Relaxed structures from a DFT study of interstitial O at the asymmetric 70° grain boundary (10 -6 -4 1)/(8 -6 -2 -9) in hcp Ru

They can include metastable forms and reference structures, such as a clean host or a free molecule. Learned potentials proposed many of the starting structures, and made any amorphous part.

The boundary with its guest (O2Ru236), relaxed in r2SCAN:
238
Lattice="9.7382 0 0.0021 4.1066 10.3436 0.0006 1.9878 -4.6048 32.3193" pbc="T T T"
Ru 10.28 10.177 0.026
Ru 6.549 8.139 0.316
Ru 3.916 8.489 0.295
Ru 9.914 6.448 0.527
Ru 2.802 6.114 0.57
Ru 8.793 4.065 0.798
Ru 6.176 4.413 0.776
Ru 2.443 2.371 1.019
Ru 5.06 2.039 1.081
Ru 8.417 0.351 1.311
Ru 1.32 0.007 1.355
Ru 8.788 8.665 1.615
Ru 11.405 8.327 1.665
Ru 7.66 6.287 1.911
Ru 5.038 6.63 1.895
Ru 3.928 4.248 2.135
Ru 11.051 4.589 2.087
Ru 9.931 2.207 2.38
Ru 7.303 2.539 2.401
Ru 6.168 0.18 2.732
Ru 3.557 0.509 2.673
Ru 3.915 8.854 2.932
Ru 6.526 8.492 3.001
Ru 9.924 6.814 3.207
Ru 12.524 6.495 3.26
Ru 8.813 4.419 3.419
Ru 6.174 4.772 3.486
Ru 2.438 2.701 3.702
Ru 5.053 2.379 3.755
Ru 1.341 0.339 4.028
Ru 8.417 0.698 3.953
Ru 8.834 9.005 4.308
Ru 11.41 8.701 4.408
Ru 7.641 6.656 4.579
Ru 5.022 7.013 4.606
Ru 11.026 4.889 4.743
Ru 3.916 4.596 4.751
Ru 9.955 2.538 4.978
Ru 7.287 2.899 5.061
Ru 3.568 0.855 5.377
Ru 6.16 0.527 5.477
Ru 6.687 8.858 5.76
Ru 12.391 6.81 5.93
Ru 9.858 7.162 5.923
Ru 8.797 4.778 5.953
Ru 6.165 5.178 6.147
Ru 5.02 2.851 6.286
Ru 2.386 2.972 6.438
Ru 8.573 0.379 6.513
Ru 1.297 0.533 6.632
Ru 4.292 8.573 6.712
Ru 3.733 5.052 7.184
Ru 4.669 -0.959 7.327
Ru 11.373 8.717 7.314
Ru 9.576 2.637 7.403
Ru 10.875 5.028 7.398
Ru 7.418 7.089 7.445
Ru 7.013 2.113 7.73
Ru 7.954 4.521 8.172
Ru 4.279 1.682 8.292
Ru 2.15 -1.17 8.489
Ru 5.117 6.802 8.513
Ru 9.639 7.001 8.491
Ru 5.505 4.109 8.618
Ru 1.709 1.536 8.848
Ru 12.217 6.49 9.01
Ru 2.815 3.819 9.125
Ru 8.854 1.118 9.314
Ru 13.348 8.852 9.271
O 9.023 5.401 9.649
Ru 10 3.515 9.737
Ru 6.196 0.701 9.772
Ru 10.749 8.56 9.955
Ru 6.921 5.748 10.124
Ru 7.341 3.023 10.214
Ru 8.105 8.156 10.319
Ru 3.588 0.322 10.371
Ru 4.367 5.367 10.627
Ru 4.721 2.667 10.69
Ru 10.744 -0.001 10.861
Ru 5.477 7.761 10.912
Ru 11.533 4.998 11.217
Ru 11.851 2.371 11.298
Ru 8.15 -0.34 11.485
Ru 12.586 7.398 11.452
Ru 9.251 1.978 11.786
Ru 8.861 4.615 11.783
Ru 5.462 -0.744 11.984
Ru 9.989 7.031 12.016
Ru 6.594 1.607 12.294
Ru 6.225 4.258 12.261
Ru 2.848 -1.093 12.522
Ru 7.372 6.667 12.521
Ru 3.988 1.265 12.848
Ru 3.611 3.899 12.788
Ru 9.976 -1.465 13.056
Ru 4.739 6.278 13.078
Ru 10.719 3.533 13.343
Ru 11.102 0.896 13.377
Ru 7.364 -1.831 13.585
Ru 11.855 5.911 13.642
Ru 8.104 3.169 13.844
Ru 8.48 0.533 13.92
Ru 8.852 8.146 14.119
Ru 9.231 5.537 14.179
Ru 5.49 2.776 14.394
Ru 5.864 0.166 14.451
Ru 6.604 5.174 14.701
Ru 6.237 7.779 14.653
Ru 2.867 2.421 14.941
Ru 3.242 -0.211 14.975
Ru 3.989 4.798 15.238
Ru 13.354 7.409 15.193
Ru 10.36 -0.565 15.518
Ru 9.982 2.047 15.477
Ru 10.725 7.043 15.735
Ru 11.105 4.427 15.779
Ru 7.36 1.68 16.019
Ru 7.741 -0.936 16.056
Ru 8.479 4.058 16.299
Ru 8.098 6.674 16.263
Ru 4.735 1.311 16.539
Ru 5.115 -1.305 16.584
Ru 5.858 3.691 16.842
Ru 5.48 6.303 16.801
Ru 2.486 -1.671 17.126
Ru 11.851 0.94 17.081
Ru 12.598 5.949 17.344
Ru 12.973 3.317 17.378
Ru 9.236 0.565 17.617
Ru 9.603 -2.041 17.666
Ru 10.35 2.962 17.925
Ru 9.975 5.572 17.868
Ru 6.609 0.201 18.14
Ru 6.988 -2.408 18.2
Ru 7.36 5.205 18.399
Ru 7.736 2.569 18.475
Ru 3.984 -0.173 18.676
Ru 8.476 7.569 18.734
Ru 4.737 4.842 18.942
Ru 5.121 2.205 18.975
Ru 11.1 -0.54 19.24
Ru 5.863 7.203 19.262
Ru 12.228 1.84 19.531
Ru 11.852 4.473 19.471
Ru 8.468 -0.929 19.797
Ru 12.991 6.831 19.796
Ru 9.246 4.131 20.025
Ru 9.615 1.48 20.057
Ru 5.85 -1.293 20.303
Ru 10.378 6.482 20.335
Ru 6.978 1.123 20.535
Ru 6.588 3.76 20.533
Ru 7.69 6.078 20.834
Ru 3.254 -1.66 20.867
Ru 3.988 3.367 21.021
Ru 4.307 0.74 21.102
Ru 10.363 -2.023 21.407
Ru 5.095 5.739 21.457
Ru 11.119 3.071 21.629
Ru 11.472 0.371 21.692
Ru 12.252 5.416 21.948
Ru 7.735 -2.417 22
Ru 8.498 2.715 22.105
Ru 8.919 -0.009 22.195
Ru 5.09 -2.822 22.364
Ru 9.643 5.037 22.547
Ru 5.84 2.223 22.582
O 6.81 0.337 22.673
Ru 2.491 -3.114 23.048
Ru 6.986 4.62 23.005
Ru 13.025 1.92 23.194
Ru 3.623 -0.752 23.309
Ru 14.13 4.202 23.471
Ru 10.334 1.629 23.7
Ru 6.201 -1.263 23.828
Ru 10.722 -1.064 23.806
Ru 13.689 6.908 23.83
Ru 11.561 4.056 24.027
Ru 7.886 1.217 24.147
Ru 8.827 3.625 24.589
Ru 8.421 -1.351 24.874
Ru 4.964 0.71 24.921
Ru 6.263 3.101 24.916
Ru 4.467 -2.979 25.005
Ru 11.17 6.697 24.992
Ru 12.107 0.687 25.135
Ru 11.547 -2.835 25.607
Ru 14.542 5.205 25.686
Ru 7.266 5.359 25.806
Ru 13.454 2.766 25.881
Ru 10.82 2.887 26.033
Ru 9.675 0.56 26.172
Ru 5.981 -1.424 26.396
Ru 3.449 -1.071 26.389
Ru 7.043 0.96 26.365
Ru 9.152 -3.12 26.559
Ru 9.68 5.211 26.841
Ru 12.272 4.883 26.942
Ru 8.552 2.839 27.257
Ru 5.884 3.2 27.341
Ru 4.813 0.849 27.576
Ru 11.924 1.143 27.568
Ru 10.817 -1.275 27.713
Ru 8.199 -0.918 27.74
Ru 4.43 -2.963 27.911
Ru 7.005 -3.267 28.011
Ru 14.498 5.399 28.291
Ru 7.422 5.04 28.366
Ru 13.402 3.037 28.617
Ru 10.786 3.359 28.564
Ru 9.665 0.966 28.833
Ru 7.026 1.319 28.9
Ru 5.915 -1.076 29.112
Ru 3.315 -0.757 29.059
Ru 9.314 -2.754 29.317
Ru 11.924 -3.115 29.387
Ru 12.283 5.229 29.646
Ru 9.671 5.558 29.587
Ru 8.537 3.199 29.918
Ru 5.908 3.531 29.939
Ru 4.789 1.149 30.232
Ru 11.911 1.49 30.184
Ru 10.802 -0.892 30.424
Ru 8.179 -0.549 30.407
Ru 7.051 -2.927 30.703
Ru 4.435 -2.589 30.654
Ru 7.422 5.387 31.008
Ru 14.52 5.731 30.964
Ru 10.779 3.699 31.238
Ru 13.397 3.367 31.299
Ru 9.664 1.325 31.543
Ru 7.047 1.673 31.521
Ru 13.037 -0.376 31.749
Ru 5.925 -0.71 31.791
Ru 11.924 -2.751 32.024
Ru 9.29 -2.401 32.003
Ru 5.56 -4.438 32.293
